Relaxed structures from a DFT study of these cases:
- tricarbonyl(trimethylenemethane)ruthenium adsorbed on a full inhibitor layer of aniline (bound by aniline + OH* → C6H6N* + H2O; 3.8 per nm²) on a disordered RuO2 layer on Ru(0001), with 3.8 OH per nm² (a model of ruthenium's native oxide)
- the reaction [C6H6N]* + Ru(tmm)(CO)3 → [C6H6N]Ru(tmm)(CO)2* + CO (Ru(tmm)(CO)3 = tricarbonyl(trimethylenemethane)ruthenium) at a full inhibitor layer of aniline (bound by aniline + OH* → C6H6N* + H2O; 3.8 per nm²) on a disordered RuO2 layer on Ru(0001), with 3.8 OH per nm² (a model of ruthenium's native oxide)
- the reaction Ru(tmm)(CO)3 → Ru(tmm)(CO)2* + CO (Ru(tmm)(CO)3 = tricarbonyl(trimethylenemethane)ruthenium) at a full inhibitor layer of aniline (bound by aniline + OH* → C6H6N* + H2O; 3.8 per nm²) on a disordered RuO2 layer on Ru(0001), with 3.8 OH per nm² (a model of ruthenium's native oxide)
- tricarbonyl(trimethylenemethane)ruthenium adsorbed on a full inhibitor layer of aniline (bound by aniline + OH* → C6H6N* + H2O; 3.8 per nm²), less one molecule per cell, on a disordered RuO2 layer on Ru(0001), with 3.8 OH per nm² (a model of ruthenium's native oxide)
- the reaction O-H* + Ru(tmm)(CO)3 → O-Ru(CO)3(tmm·H)* (Ru(tmm)(CO)3 = tricarbonyl(trimethylenemethane)ruthenium) at a full inhibitor layer of aniline (bound by aniline + OH* → C6H6N* + H2O; 3.8 per nm²), less one molecule per cell, on a disordered RuO2 layer on Ru(0001), with 3.8 OH per nm² (a model of ruthenium's native oxide)
- the reaction Ru(tmm)(CO)3 → Ru(tmm)(CO)2* + CO (Ru(tmm)(CO)3 = tricarbonyl(trimethylenemethane)ruthenium) at a full inhibitor layer of aniline (bound by aniline + OH* → C6H6N* + H2O; 3.8 per nm²), less one molecule per cell, on a disordered RuO2 layer on Ru(0001), with 3.8 OH per nm² (a model of ruthenium's native oxide)
- the reaction [C6H6N]* + Ru(tmm)(CO)3 → [C6H6N]Ru(tmm)(CO)2* + CO (Ru(tmm)(CO)3 = tricarbonyl(trimethylenemethane)ruthenium) at a full inhibitor layer of aniline (bound by aniline + OH* → C6H6N* + H2O; 3.8 per nm²), less one molecule per cell, on a disordered RuO2 layer on Ru(0001), with 3.8 OH per nm² (a model of ruthenium's native oxide)

They can include metastable forms and reference structures, such as a clean host or a free molecule. Learned potentials proposed many of the starting structures, and made any amorphous part.

A slab (C43H42N6O32Ru92, net moment 2.3 μB), relaxed in r2SCAN+rVV10 with the first 25 atoms held:
215
Lattice="13.485 0 0 -6.7425 11.6784 0 0 0 30" pbc="T T F"
Ru 1.348 0.779 6
Ru 4.045 0.779 6
Ru 6.742 0.779 6
Ru 9.439 0.779 6
Ru 12.136 0.779 6
Ru 0 3.114 6
Ru 2.697 3.114 6
Ru 5.394 3.114 6
Ru 8.091 3.114 6
Ru 10.788 3.114 6
Ru -1.349 5.45 6
Ru 1.348 5.45 6
Ru 4.045 5.45 6
Ru 6.742 5.45 6
Ru 9.439 5.45 6
Ru -2.697 7.786 6
Ru 0 7.786 6
Ru 2.697 7.786 6
Ru 5.394 7.786 6
Ru 8.091 7.786 6
Ru -4.046 10.121 6
Ru -1.349 10.121 6
Ru 1.348 10.121 6
Ru 4.045 10.121 6
Ru 6.742 10.121 6
Ru 5.379 1.556 8.044
Ru -1.352 3.901 8.037
Ru 1.339 3.898 8.02
Ru 4.032 3.901 8.045
Ru 6.744 3.873 8.037
Ru 9.425 3.879 8.012
Ru -2.678 6.229 8.025
Ru -0.024 6.247 8.034
Ru 2.724 6.241 8.044
Ru 8.085 6.248 8.047
Ru -1.355 8.567 8.045
Ru 1.356 8.57 8.033
Ru 6.744 8.556 8.028
Ru -5.378 10.918 8.041
Ru -2.705 10.907 8.038
Ru 0.005 1.541 8.074
Ru 8.1 1.545 8.077
Ru 10.797 1.534 8.058
Ru 2.679 1.562 8.077
Ru 5.405 6.226 8.061
Ru -4.044 8.552 8.058
Ru 4.081 8.588 8.087
Ru -0.003 10.895 8.054
Ru 2.712 10.873 8.076
Ru 5.392 10.915 8.068
Ru 9.448 5.437 10.031
Ru 1.334 5.521 10.019
Ru 6.68 0.756 10.119
Ru 5.45 3.07 10.102
Ru 10.704 3.057 10.052
Ru -0.047 3.187 10.067
Ru 2.573 3.164 10.141
Ru 6.781 5.37 10.086
Ru 4.091 5.469 10.132
Ru -2.699 7.726 10.107
Ru -0.02 7.806 10.1
Ru 2.771 7.794 10.111
Ru 1.251 10.042 10.13
Ru -3.968 10.074 10.117
Ru -1.303 10.149 10.13
Ru 6.816 10.21 10.051
Ru 1.328 0.82 10.192
Ru 9.462 0.826 10.176
Ru 4.03 0.872 10.161
Ru 12.18 0.85 10.214
Ru 8.093 3.019 10.188
Ru -1.309 5.453 10.19
Ru 5.426 7.705 10.187
Ru 8.156 7.784 10.161
Ru 4.231 10.076 10.287
O 2.574 10.756 11.403
O 9.475 2.379 11.608
O -0.724 4.242 11.759
O 9.527 5.099 11.933
O -2.896 9.838 11.883
O 6.5 0.751 12.042
O 1.141 6.032 11.98
O 4.018 1.388 12.077
O 2.219 3.411 12.103
O 6.909 4.857 12.096
O 2.938 7.967 12.094
O 1.325 1.012 12.243
O 12.012 1.245 12.165
O 4.047 5.351 12.244
O 5.615 7.469 12.16
O 8.39 7.622 12.205
Ru 6.817 8.97 12.248
O 5.066 10.016 12.229
Ru 4.151 3.338 12.297
Ru 6.487 11.453 12.382
Ru -3.887 11.557 12.437
Ru 6.655 2.738 12.454
Ru -0.324 7.423 12.615
Ru 1.589 9.343 12.63
Ru -2.169 5.45 12.746
Ru -3.044 7.989 12.683
Ru -0.935 10.487 12.727
O -5.449 10.333 12.921
Ru 0.854 4.474 13.118
Ru 8.218 5.79 13.25
Ru 5.702 5.906 13.341
Ru 2.595 6.403 13.259
O -1.414 8.687 13.518
Ru 9.104 2.966 13.562
O 5.386 3.798 13.71
O 10.93 3.78 13.666
O 0.659 10.582 13.697
H 7.712 0.85 13.797
O -0.544 5.794 13.778
O 1.196 7.817 13.808
O 0.117 2.973 13.912
O -3.443 6.466 13.862
H 4.382 7.955 13.993
N -2.536 11.297 14.007
N 7.482 1.805 14.1
O 10.126 1.526 14.168
Ru 11.971 2.108 14.158
H 4.579 0.526 14.291
H -4.383 9.338 14.337
N 12.559 0.11 14.398
N 4.273 7.011 14.375
H 4.941 11.263 14.354
H 3.04 4.109 14.467
O 8.323 4.3 14.541
O 7.016 6.681 14.486
N 2.274 4.781 14.573
C -3.609 9.377 15.099
C -2.717 10.455 15.127
C 7.226 1.749 15.494
C 6.593 11.299 15.462
H 1.124 1.35 15.557
H 5.926 3.441 15.597
H 10.427 4.566 15.584
H 5.527 9.433 15.567
H 8.515 0.04 15.709
H 2.76 8.75 15.663
H 0.553 6.455 15.776
C 4.127 7.093 15.787
C 1.84 4.739 15.916
C 0.885 0.39 16.005
C 6.311 10.041 16.005
N 11.963 2.384 16.061
H -4.295 7.609 16.066
C -3.602 8.439 16.124
C 7.87 0.739 16.226
C 6.407 2.661 16.163
H 5.463 5.472 16.219
C -1.893 10.626 16.243
C 3.288 8.072 16.327
H -1.212 11.467 16.277
H 3.047 3.011 16.353
C 0.917 5.661 16.414
H -0.959 1.678 16.531
C 10.518 4.277 16.618
C 4.78 6.203 16.636
C 2.316 3.716 16.744
C 11.325 3.178 16.968
C 6.988 9.595 17.126
C -5.194 11.619 17.141
C -2.73 8.57 17.193
H 9.188 5.79 17.3
C -1.895 9.686 17.259
C 6.206 2.541 17.531
H 6.747 8.62 17.535
H 2.334 0.549 17.574
C 7.683 0.649 17.597
C 9.843 4.98 17.599
O 4.059 11.365 17.551
C 0.467 5.537 17.72
C 3.093 8.142 17.697
C -5.524 10.397 17.718
H 5.546 3.242 18.03
C 4.579 6.282 18.009
H -2.715 7.824 17.98
C 1.864 3.607 18.05
H -0.264 6.245 18.095
H 2.424 8.892 18.102
H -1.225 9.82 18.101
H 1.449 11.545 18.148
C 6.842 1.539 18.257
C 11.486 2.877 18.341
C 0.935 4.517 18.542
C 3.731 7.243 18.544
H 12.151 2.068 18.619
H -4.999 10.056 18.602
C 4.357 11.188 18.64
H 2.234 2.811 18.686
H 5.097 5.592 18.664
C 9.985 4.657 18.946
H 6.683 1.454 19.326
C 10.832 3.61 19.309
H 0.571 4.425 19.558
H 3.569 7.291 19.614
H 9.448 5.216 19.703
O 6.41 8.379 20.304
C 5.784 9.336 20.336
H 10.979 3.363 20.354
H 1.987 10.207 20.351
Ru 4.752 10.939 20.5
C 13.006 0.425 20.557
H 9.199 0.955 20.566
O 0.412 1.143 20.616
C 2.783 10.019 21.061
C 9.968 0.702 21.286
H 2.86 9.003 21.429
H 10.395 1.532 21.835
C 3.221 11.09 21.901
C 4.37 10.798 22.702
H 4.484 9.8 23.105
H 4.82 11.598 23.277

A slab (C37H37N5O33Ru92, net moment 3.2 μB), relaxed in r2SCAN+rVV10 with the first 25 atoms held:
204
Lattice="13.485 0 0 -6.7425 11.6784 0 0 0 27.5" pbc="T T F"
Ru 1.348 0.779 6
Ru 4.045 0.779 6
Ru 6.742 0.779 6
Ru 9.439 0.779 6
Ru 12.136 0.779 6
Ru 0 3.114 6
Ru 2.697 3.114 6
Ru 5.394 3.114 6
Ru 8.091 3.114 6
Ru 10.788 3.114 6
Ru -1.349 5.45 6
Ru 1.348 5.45 6
Ru 4.045 5.45 6
Ru 6.742 5.45 6
Ru 9.439 5.45 6
Ru -2.697 7.786 6
Ru 0 7.786 6
Ru 2.697 7.786 6
Ru 5.394 7.786 6
Ru 8.091 7.786 6
Ru -4.046 10.121 6
Ru -1.349 10.121 6
Ru 1.348 10.121 6
Ru 4.045 10.121 6
Ru 6.742 10.121 6
Ru 5.377 1.556 8.042
Ru -1.351 3.901 8.041
Ru 1.34 3.896 8.022
Ru 4.029 3.903 8.04
Ru 6.742 3.875 8.036
Ru 9.428 3.878 8.011
Ru -2.678 6.228 8.028
Ru -0.024 6.247 8.034
Ru 2.723 6.241 8.042
Ru 8.086 6.248 8.049
Ru -1.356 8.565 8.043
Ru 1.355 8.57 8.03
Ru 6.744 8.555 8.031
Ru -5.377 10.917 8.042
Ru -2.708 10.908 8.036
Ru -0.002 10.894 8.048
Ru 0.005 1.542 8.077
Ru 8.102 1.549 8.075
Ru 10.799 1.534 8.06
Ru 2.678 1.564 8.078
Ru 5.404 6.227 8.061
Ru -4.044 8.551 8.061
Ru 4.082 8.589 8.087
Ru 2.714 10.874 8.078
Ru 5.394 10.915 8.07
Ru 9.445 5.434 10.036
Ru 1.335 5.519 10.018
Ru 6.681 0.754 10.108
Ru 5.428 3.073 10.096
Ru 10.706 3.055 10.056
Ru -0.044 3.185 10.073
Ru 2.584 3.168 10.146
Ru 6.779 5.372 10.087
Ru 4.088 5.467 10.131
Ru -2.7 7.727 10.111
Ru -0.019 7.808 10.097
Ru 2.769 7.795 10.106
Ru 1.252 10.042 10.127
Ru -3.962 10.071 10.121
Ru -1.303 10.151 10.116
Ru 6.82 10.21 10.057
Ru 1.331 0.817 10.189
Ru 9.461 0.828 10.175
Ru 12.182 0.848 10.218
Ru 4.028 0.871 10.16
Ru 8.098 3.027 10.184
Ru -1.31 5.46 10.198
Ru 5.423 7.703 10.188
Ru 8.157 7.783 10.166
Ru 4.235 10.074 10.288
O 2.579 10.762 11.394
O 9.466 2.379 11.622
O -0.737 4.236 11.754
O 9.515 5.096 11.94
O -2.939 9.828 11.9
O 6.477 0.757 12.022
O 1.133 6.025 11.975
O 4.01 1.384 12.083
O 2.234 3.412 12.12
O 6.899 4.856 12.097
O 2.933 7.976 12.083
O 1.325 0.991 12.24
O 12.005 1.228 12.17
O 5.623 7.449 12.158
O 8.378 7.603 12.217
Ru 6.815 8.959 12.249
O 5.065 10.003 12.236
Ru 4.165 3.324 12.332
O 4.049 5.339 12.254
Ru 6.64 2.746 12.375
Ru 6.482 11.437 12.395
Ru -3.883 11.554 12.464
Ru -0.334 7.416 12.603
Ru 1.583 9.356 12.624
Ru -3.062 7.978 12.687
Ru -0.944 10.482 12.696
Ru -2.182 5.438 12.751
O -5.455 10.318 12.934
Ru 0.848 4.474 13.121
Ru 2.589 6.408 13.248
Ru 8.212 5.773 13.265
Ru 5.699 5.89 13.359
O -1.424 8.682 13.498
Ru 9.126 2.91 13.586
O 10.907 3.749 13.66
O 5.413 3.775 13.745
O 0.657 10.632 13.659
H 7.595 0.896 13.837
O -0.553 5.788 13.779
O 1.187 7.827 13.786
O 0.105 2.973 13.9
O -3.448 6.459 13.871
H 4.388 7.958 13.908
O 7.446 1.85 14.026
N -2.491 11.293 14
O 10.133 1.471 14.18
Ru 11.973 2.079 14.157
H 4.638 0.519 14.275
N 4.26 7.042 14.347
N 12.613 0.098 14.428
H 3.002 4.132 14.524
O 8.335 4.256 14.532
O 7.008 6.653 14.508
H -4.469 9.527 14.508
H 5.01 11.227 14.465
N 2.246 4.82 14.584
C -2.605 10.419 15.111
H 1.32 1.371 15.204
C -3.621 9.461 15.179
H 3.032 9.093 15.472
C 6.698 11.419 15.509
H 10.604 4.6 15.613
H 0.685 6.701 15.714
C 4.087 7.232 15.74
C 1.076 0.518 15.829
H 6.065 2.059 15.888
C 1.787 4.865 15.921
H -0.769 11.121 15.986
N 11.983 2.318 16.056
H 5.506 9.716 16.069
C -1.586 10.413 16.067
H -4.406 7.771 16.212
C 3.413 8.372 16.192
C -3.603 8.5 16.184
H 5.077 5.417 16.302
C 6.367 10.326 16.318
H 2.815 3.049 16.422
C 0.964 5.895 16.379
H 12.499 1.566 16.511
H 7.481 3.907 16.645
C 10.721 4.318 16.649
C 4.548 6.294 16.658
C 2.155 3.831 16.785
C 5.6 2.031 16.869
C 1.806 0.227 16.973
O 9.354 0.507 16.952
H 4.733 1.392 16.99
C 11.44 3.155 16.982
C -2.577 8.477 17.116
C -1.573 9.441 17.053
H 2.658 0.844 17.231
H 9.573 5.951 17.375
C 8.518 1.019 17.542
C 3.212 8.571 17.549
C 7.111 10.042 17.453
C 6.997 3.844 17.613
C 5.746 3.166 17.724
C 10.162 5.086 17.652
C 0.52 5.875 17.692
H -0.758 9.418 17.766
C -5.286 10.839 17.794
H -2.548 7.717 17.886
H 2.693 9.461 17.886
C 4.333 6.496 18.014
H -0.117 6.679 18.045
C 1.698 3.818 18.093
H 6.831 9.195 18.069
C 11.609 2.824 18.349
H 7.22 4.638 18.317
C 3.669 7.631 18.467
Ru 7.076 1.795 18.554
H 12.175 1.933 18.604
C 0.88 4.844 18.553
H 4.683 5.754 18.72
H -4.702 10.62 18.679
H 1.98 3.007 18.755
C 10.333 4.755 18.994
C 5.26 2.985 19.059
H 4.373 2.383 19.214
C 6.437 0.177 19.33
C 11.072 3.622 19.335
H 3.504 7.779 19.527
H 0.521 4.838 19.575
H 5.438 3.761 19.793
H 9.888 5.367 19.77
O -0.725 10.932 19.866
C 8.065 2.293 20.106
H 11.21 3.356 20.376
O 8.583 2.614 21.076

A slab (C37H37N5O33Ru92, net moment 3.4 μB), relaxed in r2SCAN+rVV10 with the first 25 atoms held:
204
Lattice="13.485 0 0 -6.7425 11.6784 0 0 0 27.5" pbc="T T F"
Ru 1.348 0.779 6
Ru 4.045 0.779 6
Ru 6.742 0.779 6
Ru 9.439 0.779 6
Ru 12.136 0.779 6
Ru 0 3.114 6
Ru 2.697 3.114 6
Ru 5.394 3.114 6
Ru 8.091 3.114 6
Ru 10.788 3.114 6
Ru -1.349 5.45 6
Ru 1.348 5.45 6
Ru 4.045 5.45 6
Ru 6.742 5.45 6
Ru 9.439 5.45 6
Ru -2.697 7.786 6
Ru 0 7.786 6
Ru 2.697 7.786 6
Ru 5.394 7.786 6
Ru 8.091 7.786 6
Ru -4.046 10.121 6
Ru -1.349 10.121 6
Ru 1.348 10.121 6
Ru 4.045 10.121 6
Ru 6.742 10.121 6
Ru 5.375 1.554 8.042
Ru -1.352 3.9 8.045
Ru 1.338 3.896 8.022
Ru 4.029 3.906 8.04
Ru 6.742 3.875 8.041
Ru 9.429 3.879 8.011
Ru -2.677 6.226 8.028
Ru -0.024 6.247 8.034
Ru 2.724 6.243 8.042
Ru 8.087 6.248 8.049
Ru -1.357 8.565 8.044
Ru 1.356 8.57 8.027
Ru 6.745 8.557 8.029
Ru -5.376 10.917 8.042
Ru -2.707 10.91 8.034
Ru -0.001 10.895 8.046
Ru 0.004 1.54 8.076
Ru 10.8 1.535 8.059
Ru 2.676 1.564 8.077
Ru 8.101 1.55 8.072
Ru 5.404 6.227 8.061
Ru -4.044 8.55 8.061
Ru 4.081 8.59 8.087
Ru 2.715 10.876 8.083
Ru 5.394 10.917 8.073
Ru 9.447 5.429 10.037
Ru 1.339 5.52 10.016
Ru 6.68 0.755 10.105
Ru 5.413 3.074 10.094
Ru 10.707 3.056 10.057
Ru -0.041 3.182 10.074
Ru 2.589 3.17 10.137
Ru 6.779 5.37 10.087
Ru 4.087 5.469 10.131
Ru -2.701 7.722 10.11
Ru -0.017 7.81 10.097
Ru 2.768 7.797 10.105
Ru 1.251 10.041 10.125
Ru -3.957 10.07 10.12
Ru -1.302 10.152 10.113
Ru 6.822 10.208 10.056
Ru 1.33 0.815 10.188
Ru 9.457 0.822 10.168
Ru 12.18 0.849 10.224
Ru 4.025 0.87 10.157
Ru 8.091 3.039 10.165
Ru -1.305 5.459 10.205
Ru 5.423 7.701 10.188
Ru 8.156 7.784 10.167
Ru 4.235 10.072 10.288
O 2.578 10.765 11.394
O 9.464 2.386 11.653
O -0.71 4.235 11.752
O 9.522 5.078 11.942
O -2.927 9.82 11.897
O 6.457 0.739 12.017
O 1.151 6.024 11.973
O 4.007 1.374 12.083
O 2.247 3.41 12.114
O 6.91 4.845 12.096
O 2.943 7.98 12.081
O 1.328 0.983 12.242
O 11.994 1.212 12.191
O 5.627 7.44 12.157
O 8.382 7.604 12.217
Ru 6.813 8.953 12.244
O 5.064 9.994 12.236
O 4.06 5.327 12.261
Ru 6.632 2.721 12.363
Ru 4.17 3.306 12.351
Ru 6.486 11.428 12.396
Ru -3.882 11.543 12.463
Ru -0.322 7.408 12.596
Ru 1.586 9.352 12.617
Ru -3.053 7.97 12.682
Ru -0.944 10.47 12.694
Ru -2.17 5.423 12.754
O -5.453 10.307 12.927
Ru 0.871 4.478 13.124
Ru 2.607 6.412 13.248
Ru 8.219 5.776 13.255
Ru 5.712 5.884 13.355
Ru 9.195 2.83 13.547
O -1.416 8.668 13.496
O 10.956 3.713 13.632
O 5.438 3.741 13.741
O 0.66 10.628 13.654
H 7.604 0.851 13.798
O -0.54 5.784 13.777
O 1.198 7.824 13.78
O 0.154 2.969 13.899
O -3.436 6.448 13.867
H 4.407 7.959 13.905
O 7.493 1.811 13.981
N -2.495 11.273 14.004
Ru 12.033 2.068 14.162
H 4.634 0.496 14.289
O 10.164 1.482 14.308
N 4.278 7.043 14.345
N 12.65 0.083 14.442
O 8.37 4.21 14.412
H 3.021 4.146 14.541
O 7.022 6.632 14.519
H -4.485 9.52 14.505
H 5.041 11.223 14.493
N 2.262 4.832 14.592
C -2.608 10.386 15.106
H 1.371 1.346 15.191
C -3.632 9.437 15.169
H 3.055 9.099 15.467
C 6.74 11.407 15.52
H 10.601 4.542 15.597
H 0.696 6.719 15.708
C 4.104 7.235 15.738
C 1.123 0.502 15.827
H 6.103 1.981 15.807
C 1.789 4.878 15.924
H -0.755 11.052 15.974
N 12.069 2.333 16.076
H 5.537 9.719 16.106
C -1.581 10.354 16.053
H -4.43 7.744 16.188
C 3.432 8.377 16.188
C -3.619 8.463 16.163
H 5.086 5.417 16.302
C 6.403 10.326 16.343
H 2.806 3.058 16.435
C 0.964 5.91 16.374
H -0.848 1.623 16.535
H 7.477 3.846 16.578
C 10.701 4.266 16.636
C 4.559 6.296 16.657
C 5.607 1.961 16.772
C 2.143 3.842 16.791
H 4.74 1.318 16.875
C 1.854 0.222 16.973
O 9.378 0.466 17.012
C 11.46 3.134 16.989
C -1.572 9.37 17.027
C -2.587 8.418 17.087
H 2.709 0.838 17.222
H 9.492 5.871 17.327
C 6.966 3.794 17.533
C 3.226 8.576 17.544
C 7.149 10.052 17.479
C 8.513 0.98 17.555
C 5.716 3.109 17.615
C 10.099 5.024 17.622
C 0.501 5.888 17.681
H -0.751 9.331 17.733
H -2.562 7.646 17.846
C -5.242 10.846 17.808
H 2.709 9.467 17.879
C 4.341 6.499 18.012
H -0.137 6.693 18.027
C 1.667 3.827 18.092
H 6.865 9.216 18.108
H 7.164 4.6 18.23
C 11.606 2.815 18.362
Ru 7.031 1.76 18.505
C 0.846 4.854 18.544
C 3.678 7.635 18.463
H 12.196 1.945 18.635
H 4.686 5.755 18.72
H -4.657 10.635 18.695
H 1.937 3.013 18.755
C 5.191 2.941 18.936
C 10.251 4.706 18.969
H 4.305 2.333 19.071
C 6.379 0.147 19.282
C 11.018 3.598 19.331
H 3.508 7.783 19.523
H 0.47 4.845 19.56
H 5.338 3.726 19.668
H 9.772 5.307 19.733
O -0.791 10.906 19.818
C 7.973 2.292 20.075
H 11.14 3.34 20.376
O 8.469 2.635 21.049

A slab (C37H37N5O33Ru92, net moment 0.6 μB), relaxed in r2SCAN+rVV10 with the first 25 atoms held:
204
Lattice="13.485 0 0 -6.7425 11.6784 0 0 0 27.5" pbc="T T F"
Ru 1.348 0.779 6
Ru 4.045 0.779 6
Ru 6.742 0.779 6
Ru 9.439 0.779 6
Ru 12.136 0.779 6
Ru 0 3.114 6
Ru 2.697 3.114 6
Ru 5.394 3.114 6
Ru 8.091 3.114 6
Ru 10.788 3.114 6
Ru -1.349 5.45 6
Ru 1.348 5.45 6
Ru 4.045 5.45 6
Ru 6.742 5.45 6
Ru 9.439 5.45 6
Ru -2.697 7.786 6
Ru 0 7.786 6
Ru 2.697 7.786 6
Ru 5.394 7.786 6
Ru 8.091 7.786 6
Ru -4.046 10.121 6
Ru -1.349 10.121 6
Ru 1.348 10.121 6
Ru 4.045 10.121 6
Ru 6.742 10.121 6
Ru -1.347 3.907 8.039
Ru 1.344 3.894 8.031
Ru 4.03 3.897 8.047
Ru 6.739 3.871 8.025
Ru 9.426 3.877 8.02
Ru -2.675 6.221 8.036
Ru -0.034 6.239 8.043
Ru 2.715 6.24 8.04
Ru 8.087 6.24 8.049
Ru -4.041 8.551 8.046
Ru -1.355 8.565 8.036
Ru 1.353 8.57 8.035
Ru 6.744 8.554 8.018
Ru -5.374 10.921 8.033
Ru -2.707 10.911 8.034
Ru 0.008 1.545 8.071
Ru 8.1 1.55 8.084
Ru 10.792 1.535 8.062
Ru 2.682 1.571 8.085
Ru 5.381 1.564 8.055
Ru 5.405 6.227 8.053
Ru 4.076 8.591 8.079
Ru 0.001 10.896 8.055
Ru 2.706 10.873 8.058
Ru 5.387 10.914 8.056
Ru 1.329 5.516 10.027
Ru 6.814 10.216 10.03
Ru 6.68 0.744 10.129
Ru 10.695 3.049 10.072
Ru 5.466 3.071 10.129
Ru -0.051 3.184 10.076
Ru 6.772 5.363 10.085
Ru 9.434 5.429 10.052
Ru 4.083 5.466 10.115
Ru -2.704 7.728 10.094
Ru -0.026 7.806 10.1
Ru 2.766 7.79 10.103
Ru 8.161 7.789 10.133
Ru 1.251 10.031 10.138
Ru -3.963 10.072 10.105
Ru -1.308 10.145 10.109
Ru 1.326 0.826 10.197
Ru 9.46 0.837 10.196
Ru 12.183 0.847 10.184
Ru 4.034 0.876 10.169
Ru 8.09 3.022 10.213
Ru 2.589 3.174 10.173
Ru 5.422 7.711 10.16
Ru -1.318 5.469 10.265
Ru 4.227 10.087 10.278
O 2.558 10.746 11.41
O 9.438 2.389 11.548
O -0.768 4.176 11.793
O -2.955 9.806 11.893
O 9.446 5.075 11.968
O 1.118 5.982 11.994
O 6.485 0.684 12.072
O 12.06 1.262 12.118
O 4.013 1.392 12.089
O 2.245 3.407 12.141
O 6.861 4.847 12.094
O 5.591 7.493 12.113
O 2.905 7.955 12.083
O 1.343 1.029 12.241
O 4.02 5.348 12.215
O 8.392 7.651 12.154
Ru 6.813 8.976 12.222
O 5.085 10.032 12.19
Ru 6.529 11.45 12.338
Ru 4.192 3.328 12.363
Ru -3.882 11.55 12.421
Ru 6.667 2.605 12.453
Ru -0.348 7.372 12.607
Ru -3.051 7.936 12.647
Ru 1.579 9.344 12.658
Ru -0.996 10.461 12.731
Ru -2.258 5.331 12.811
O -5.437 10.321 12.904
Ru 0.823 4.447 13.148
Ru 8.136 5.835 13.213
Ru 5.642 5.93 13.325
Ru 2.572 6.392 13.259
O -1.457 8.64 13.505
O 10.738 3.58 13.748
O 0.539 10.499 13.716
O 5.293 3.96 13.816
O -0.607 5.738 13.791
O 1.159 7.794 13.8
O 10.045 1.077 13.857
O -3.498 6.476 13.852
O 0.06 2.97 14.006
H 4.327 7.99 14.007
N -2.55 11.286 14.005
Ru 11.967 2.024 14.059
Ru 8.932 2.855 14.122
N 12.659 0.06 14.34
H 4.578 0.519 14.256
O 7.405 1.808 14.277
H -4.365 9.288 14.319
H 5.071 11.155 14.314
O 6.947 6.811 14.393
N 4.242 7.038 14.376
H 3.009 4.115 14.503
O 8.215 4.492 14.503
O 3.228 10.633 14.506
C 9.596 0.116 14.639
N 2.251 4.798 14.59
C -3.721 9.459 15.174
C -2.822 10.53 15.168
H 1.302 1.347 15.275
H -2.133 4.8 15.487
C 6.651 11.408 15.489
H 5.995 3.357 15.659
H 0.806 6.723 15.779
C 4.225 7.105 15.798
H 2.946 8.818 15.817
C 0.986 0.52 15.903
C 1.862 4.858 15.944
Ru 8.282 0.852 16.05
N 11.825 2.191 15.99
H 5.377 9.744 15.974
H 5.519 5.428 16.078
C 0.941 10.733 16.188
H 8.896 7.861 16.285
C -3.882 8.682 16.311
C 6.212 10.354 16.299
C -2.132 10.83 16.341
H -1.432 11.656 16.329
H 2.834 2.999 16.392
C 1.109 5.921 16.44
C 3.495 8.114 16.426
H 12.092 1.329 16.458
H 5.101 2.057 16.457
H 8.303 3.976 16.462
C -2.139 4.519 16.527
O 0.696 9.653 16.466
C 5.809 2.873 16.615
C 4.931 6.189 16.57
C 2.252 3.821 16.797
C -1.837 3.196 16.898
C 8.316 3.034 16.992
C 1.563 0.289 17.141
H -2.683 6.464 17.17
C 9.586 0.373 17.258
C 7.069 2.39 17.256
H 5.322 3.589 17.282
H 2.384 0.914 17.472
C -2.451 5.457 17.492
C -3.164 8.971 17.465
C -2.294 10.055 17.477
C 6.798 10.133 17.534
H 9.126 2.921 17.704
C 0.78 5.948 17.786
C 3.481 8.206 17.809
O 10.384 0.018 18.004
C 7.03 1.249 18.049
C 4.907 6.282 17.955
C -5.649 10.95 17.967
C 1.906 3.853 18.137
H 6.086 0.736 18.185
H 0.21 6.785 18.17
H 6.428 9.326 18.157
C 11.725 2.889 18.278
H 2.907 8.992 18.286
H -3.301 8.373 18.358
H -1.73 10.288 18.374
H 5.467 5.568 18.548
H 12.02 1.889 18.576
C 1.175 4.924 18.639
C 4.184 7.29 18.583
H 7.79 1.049 18.792
H 2.208 3.044 18.793
C -2.442 5.129 18.845
H -5.194 10.787 18.936
C -2.069 3.841 19.23
H -2.692 5.872 19.593
H 0.906 4.955 19.688
H 4.167 7.358 19.664
H -2.013 3.581 20.281
